Relaxed structures: Fm-3m MgO(100) on I-43m Ca4Al6O13(100)

8 cells of MgO(100) on 1 of Ca4Al6O13(100), with [010] along [001]; the film is strained by +5.0% and +5.0% in the plane and −2.4% along its normal. The learned potential PET-MAD placed the film on the substrate, for up to three pairs of terminations. DFT then relaxed up to 6 Å on each side of the interface, with the rest of the substrate held and the rest of the film rigid, and the same atoms of each slab alone.

The interface (30 Al, 20 Ca, 72 Mg and 137 O atoms), relaxed in r2SCAN+rVV10:
259
Lattice="8.7841 0 0 0 8.7841 0 0 0 53.76" pbc="T T F"
O 0.798 2.04 7.007
Ca 3.032 1.887 7.083
Al 0.293 3.564 7.577
O 1.289 4.854 8.009
O 4.991 1.2 8.103
Ca 7.353 1.173 8.206
O 7.483 3.464 8.165
O 5.714 5.687 8.665
O 3.197 3.094 8.831
Al 2.229 4.425 9.412
Al 6.621 4.373 9.386
Al 4.478 2.107 9.522
Al 4.611 6.43 9.679
O 8.444 0.33 9.854
O 3.149 5.717 10.18
O 5.654 3.172 10.263
O 7.582 5.138 10.644
O 3.624 1.178 10.744
O 1.282 3.696 10.708
O 5.221 7.58 10.766
Ca 1.317 1.418 10.853
Ca 7.533 7.421 10.873
Al 0.001 4.402 11.666
Al 4.389 8.777 11.758
Ca 5.776 3.036 12.525
Ca 2.992 5.713 12.53
O 0.766 5.644 12.644
O 5.582 0.815 12.729
O 8.02 3.184 12.667
O 3.183 7.943 12.713
O 1.229 1.229 13.115
O 7.555 7.555 13.115
Al 2.196 0 13.902
Al 6.588 0 13.902
Al 0 2.196 13.902
O 4.392 4.392 13.902
Al 0 6.588 13.902
O 7.555 1.229 14.689
O 1.229 7.555 14.689
O 3.163 0.787 15.131
O 0.787 3.163 15.131
O 7.997 5.621 15.131
O 5.621 7.997 15.131
Ca 3.043 3.043 15.251
Ca 5.742 5.742 15.251
Al 4.392 0 16.098
Al 0 4.392 16.098
Ca 7.434 1.349 16.944
Ca 1.349 7.434 16.944
O 5.179 1.229 17.064
O 7.555 3.605 17.064
O 1.229 5.179 17.064
O 3.605 7.555 17.064
O 3.163 3.163 17.507
O 5.621 5.621 17.507
O 0 0 18.294
Al 4.392 2.196 18.294
Al 2.196 4.392 18.294
Al 6.588 4.392 18.294
Al 4.392 6.588 18.294
O 5.621 3.163 19.081
O 3.163 5.621 19.081
O 3.605 1.229 19.523
O 1.229 3.605 19.523
O 7.555 5.179 19.523
O 5.179 7.555 19.523
Ca 1.349 1.349 19.643
Ca 7.434 7.434 19.643
Al 4.392 0 20.49
Al 0 4.392 20.49
Ca 5.742 3.043 21.336
Ca 3.043 5.742 21.336
O 5.621 0.787 21.456
O 7.997 3.163 21.456
O 0.787 5.621 21.456
O 3.163 7.997 21.456
O 1.229 1.229 21.899
O 7.555 7.555 21.899
Al 2.196 0 22.686
Al 6.588 0 22.686
Al 0 2.196 22.686
O 4.392 4.392 22.686
Al 0 6.588 22.686
O 7.555 1.229 23.473
O 1.229 7.555 23.473
O 3.228 0.806 23.898
O 5.602 7.951 23.918
O 0.69 3.13 23.995
O 8.058 5.694 23.994
Ca 2.97 3.039 24.068
Ca 5.804 5.694 24.169
Al 8.66 4.357 24.947
Al 4.399 8.763 24.918
Ca 1.175 7.148 25.598
Ca 7.597 1.444 25.686
O 7.182 3.78 25.712
O 3.497 7.526 25.857
O 5.26 1.085 26.028
O 1.118 4.929 26.019
O 3.185 3.158 26.328
O 0.243 0.014 26.402
O 5.597 5.878 26.602
Al 4.032 6.392 27.006
Al 4.341 2.162 27.175
Al 6.448 4.451 27.197
Al 2.094 4.209 27.269
Ca 1.423 0.903 27.989
O 5.51 3.188 28.005
O 3.03 5.504 28.031
Ca 6.106 0.265 28.201
O 3.75 0.919 28.239
O 7.856 1.536 28.268
O 7.737 4.757 28.303
O 1.249 3.174 28.388
Al 8.29 3.154 28.708
Mg 5.559 3.276 30.216
O 1.358 0.74 30.297
O 5.79 0.766 30.335
Mg 3.602 0.857 30.273
Mg 3.514 5.383 30.284
Mg 7.919 5.455 30.279
O 7.861 7.527 30.329
Mg 7.992 0.851 30.399
O 8.044 3.126 30.429
O 3.556 3.181 30.411
Mg 1.564 3.302 30.43
O 1.346 5.386 30.447
O 5.696 5.364 30.383
O 3.594 7.477 30.385
Mg 1.404 7.431 30.479
Mg 5.7 7.391 30.593
Mg 1.388 0.922 32.405
O 3.567 0.913 32.394
Mg 5.755 0.947 32.407
O 7.962 0.918 32.419
O 1.378 3.103 32.427
Mg 3.585 3.124 32.429
O 5.765 3.109 32.373
Mg 7.949 3.139 32.422
O 3.554 5.329 32.447
Mg 5.74 5.269 32.443
O 7.929 5.332 32.416
Mg 1.355 5.325 32.46
O 1.353 7.519 32.467
Mg 3.554 7.5 32.462
O 5.755 7.506 32.513
Mg 7.942 7.504 32.453
O 1.369 0.928 34.474
Mg 3.563 0.925 34.472
O 5.758 0.937 34.472
Mg 7.956 0.927 34.473
Mg 1.368 3.11 34.478
O 3.569 3.111 34.475
Mg 5.76 3.11 34.478
O 7.951 3.118 34.47
O 1.356 5.308 34.487
Mg 3.56 5.311 34.483
O 5.756 5.294 34.486
Mg 7.944 5.314 34.48
Mg 1.36 7.521 34.496
O 3.554 7.518 34.494
Mg 5.756 7.514 34.503
O 7.953 7.515 34.49
Mg 1.364 0.922 36.529
O 3.56 0.922 36.529
Mg 5.756 0.922 36.529
O 7.952 0.922 36.529
O 1.364 3.118 36.529
Mg 3.56 3.118 36.529
O 5.756 3.118 36.529
Mg 7.952 3.118 36.529
Mg 1.364 5.314 36.529
O 3.56 5.314 36.529
Mg 5.756 5.314 36.529
O 7.952 5.314 36.529
O 1.364 7.51 36.529
Mg 3.56 7.51 36.529
O 5.756 7.51 36.529
Mg 7.952 7.51 36.529
O 1.364 0.922 38.571
Mg 3.56 0.922 38.571
O 5.756 0.922 38.571
Mg 7.952 0.922 38.571
Mg 1.364 3.118 38.571
O 3.56 3.118 38.571
Mg 5.756 3.118 38.571
O 7.952 3.118 38.571
O 1.364 5.314 38.571
Mg 3.56 5.314 38.571
O 5.756 5.314 38.571
Mg 7.952 5.314 38.571
Mg 1.364 7.51 38.571
O 3.56 7.51 38.571
Mg 5.756 7.51 38.571
O 7.952 7.51 38.571
Mg 1.364 0.922 40.614
O 3.56 0.922 40.614
Mg 5.756 0.922 40.614
O 7.952 0.922 40.614
O 1.364 3.118 40.614
Mg 3.56 3.118 40.614
O 5.756 3.118 40.614
Mg 7.952 3.118 40.614
Mg 1.364 5.314 40.614
O 3.56 5.314 40.614
Mg 5.756 5.314 40.614
O 7.952 5.314 40.614
O 1.364 7.51 40.614
Mg 3.56 7.51 40.614
O 5.756 7.51 40.614
Mg 7.952 7.51 40.614
O 1.363 0.92 42.649
O 5.755 0.92 42.649
O 3.559 3.116 42.649
O 7.951 3.116 42.649
O 1.363 5.312 42.649
O 5.755 5.312 42.649
O 3.559 7.508 42.649
O 7.951 7.508 42.649
Mg 3.556 0.921 42.662
Mg 7.948 0.921 42.662
Mg 1.36 3.117 42.662
Mg 5.752 3.117 42.662
Mg 3.556 5.313 42.662
Mg 7.948 5.313 42.662
Mg 1.36 7.509 42.662
Mg 5.752 7.509 42.662
Mg 1.367 0.923 44.71
O 3.557 0.919 44.691
Mg 5.759 0.923 44.71
O 7.949 0.919 44.691
O 1.361 3.115 44.691
Mg 3.563 3.119 44.71
O 5.753 3.115 44.691
Mg 7.955 3.119 44.71
Mg 1.367 5.315 44.71
O 3.557 5.311 44.691
Mg 5.759 5.315 44.71
O 7.949 5.311 44.691
O 1.361 7.507 44.691
Mg 3.563 7.511 44.71
O 5.753 7.507 44.691
Mg 7.955 7.511 44.71
Mg 3.561 0.92 46.742
Mg 7.953 0.92 46.742
Mg 1.365 3.116 46.742
Mg 5.757 3.116 46.742
Mg 3.561 5.312 46.742
Mg 7.953 5.312 46.742
Mg 1.365 7.508 46.742
Mg 5.757 7.508 46.742
O 1.363 0.919 46.77
O 5.755 0.919 46.77
O 3.559 3.115 46.77
O 7.951 3.115 46.77
O 1.363 5.311 46.77
O 5.755 5.311 46.77
O 3.559 7.507 46.77
O 7.951 7.507 46.77

The strained slab of Fm-3m MgO(100) alone (72 Mg and 72 O atoms), relaxed in r2SCAN+rVV10:
144
Lattice="8.7841 0 0 0 8.7841 0 0 0 30.24" pbc="T T F"
O 1.37 0.923 6.912
O 5.762 0.923 6.912
O 3.566 3.119 6.912
O 7.958 3.119 6.912
O 1.37 5.315 6.912
O 5.762 5.315 6.912
O 3.566 7.511 6.912
O 7.958 7.511 6.912
Mg 3.566 0.923 6.96
Mg 7.958 0.923 6.96
Mg 1.37 3.119 6.96
Mg 5.762 3.119 6.96
Mg 3.566 5.315 6.96
Mg 7.958 5.315 6.96
Mg 1.37 7.511 6.96
Mg 5.762 7.511 6.96
Mg 1.37 0.923 8.98
O 3.566 0.923 8.989
Mg 5.762 0.923 8.98
O 7.958 0.923 8.989
O 1.37 3.119 8.989
Mg 3.566 3.119 8.98
O 5.762 3.119 8.989
Mg 7.958 3.119 8.98
Mg 1.37 5.315 8.98
O 3.566 5.315 8.989
Mg 5.762 5.315 8.98
O 7.958 5.315 8.989
O 1.37 7.511 8.989
Mg 3.566 7.511 8.98
O 5.762 7.511 8.989
Mg 7.958 7.511 8.98
O 1.37 0.924 11.03
Mg 3.566 0.924 11.033
O 5.762 0.924 11.03
Mg 7.958 0.924 11.033
Mg 1.37 3.12 11.033
O 3.566 3.12 11.03
Mg 5.762 3.12 11.033
O 7.958 3.12 11.03
O 1.37 5.316 11.03
Mg 3.566 5.316 11.033
O 5.762 5.316 11.03
Mg 7.958 5.316 11.033
Mg 1.37 7.512 11.033
O 3.566 7.512 11.03
Mg 5.762 7.512 11.033
O 7.958 7.512 11.03
Mg 1.37 0.924 13.078
O 3.566 0.924 13.078
Mg 5.762 0.924 13.078
O 7.958 0.924 13.078
O 1.37 3.12 13.078
Mg 3.566 3.12 13.078
O 5.762 3.12 13.078
Mg 7.958 3.12 13.078
Mg 1.37 5.316 13.078
O 3.566 5.316 13.078
Mg 5.762 5.316 13.078
O 7.958 5.316 13.078
O 1.37 7.512 13.078
Mg 3.566 7.512 13.078
O 5.762 7.512 13.078
Mg 7.958 7.512 13.078
O 1.37 0.924 15.12
Mg 3.566 0.924 15.12
O 5.762 0.924 15.12
Mg 7.958 0.924 15.12
Mg 1.37 3.12 15.12
O 3.566 3.12 15.12
Mg 5.762 3.12 15.12
O 7.958 3.12 15.12
O 1.37 5.316 15.12
Mg 3.566 5.316 15.12
O 5.762 5.316 15.12
Mg 7.958 5.316 15.12
Mg 1.37 7.512 15.12
O 3.566 7.512 15.12
Mg 5.762 7.512 15.12
O 7.958 7.512 15.12
Mg 1.37 0.924 17.163
O 3.566 0.924 17.163
Mg 5.762 0.924 17.163
O 7.958 0.924 17.163
O 1.37 3.12 17.163
Mg 3.566 3.12 17.163
O 5.762 3.12 17.163
Mg 7.958 3.12 17.163
Mg 1.37 5.316 17.163
O 3.566 5.316 17.163
Mg 5.762 5.316 17.163
O 7.958 5.316 17.163
O 1.37 7.512 17.163
Mg 3.566 7.512 17.163
O 5.762 7.512 17.163
Mg 7.958 7.512 17.163
O 1.369 0.922 19.197
Mg 3.562 0.923 19.21
O 5.762 0.922 19.197
Mg 7.954 0.923 19.21
Mg 1.366 3.119 19.21
O 3.565 3.118 19.197
Mg 5.758 3.119 19.21
O 7.958 3.118 19.197
O 1.369 5.314 19.197
Mg 3.562 5.315 19.21
O 5.762 5.314 19.197
Mg 7.954 5.315 19.21
Mg 1.366 7.511 19.21
O 3.565 7.51 19.197
Mg 5.758 7.511 19.21
O 7.958 7.51 19.197
O 3.563 0.921 21.24
O 7.955 0.921 21.24
O 1.367 3.117 21.24
O 5.759 3.117 21.24
O 3.563 5.313 21.24
O 7.955 5.313 21.24
O 1.367 7.509 21.24
O 5.759 7.509 21.24
Mg 1.373 0.925 21.258
Mg 5.765 0.925 21.258
Mg 3.569 3.121 21.258
Mg 7.961 3.121 21.258
Mg 1.373 5.317 21.258
Mg 5.765 5.317 21.258
Mg 3.569 7.513 21.258
Mg 7.961 7.513 21.258
O 1.369 0.921 23.319
Mg 3.567 0.922 23.291
O 5.762 0.921 23.319
Mg 7.96 0.922 23.291
Mg 1.371 3.118 23.291
O 3.566 3.117 23.319
Mg 5.764 3.118 23.291
O 7.958 3.117 23.319
O 1.369 5.313 23.319
Mg 3.567 5.314 23.291
O 5.762 5.313 23.319
Mg 7.96 5.314 23.291
Mg 1.371 7.51 23.291
O 3.566 7.509 23.319
Mg 5.764 7.51 23.291
O 7.958 7.509 23.319
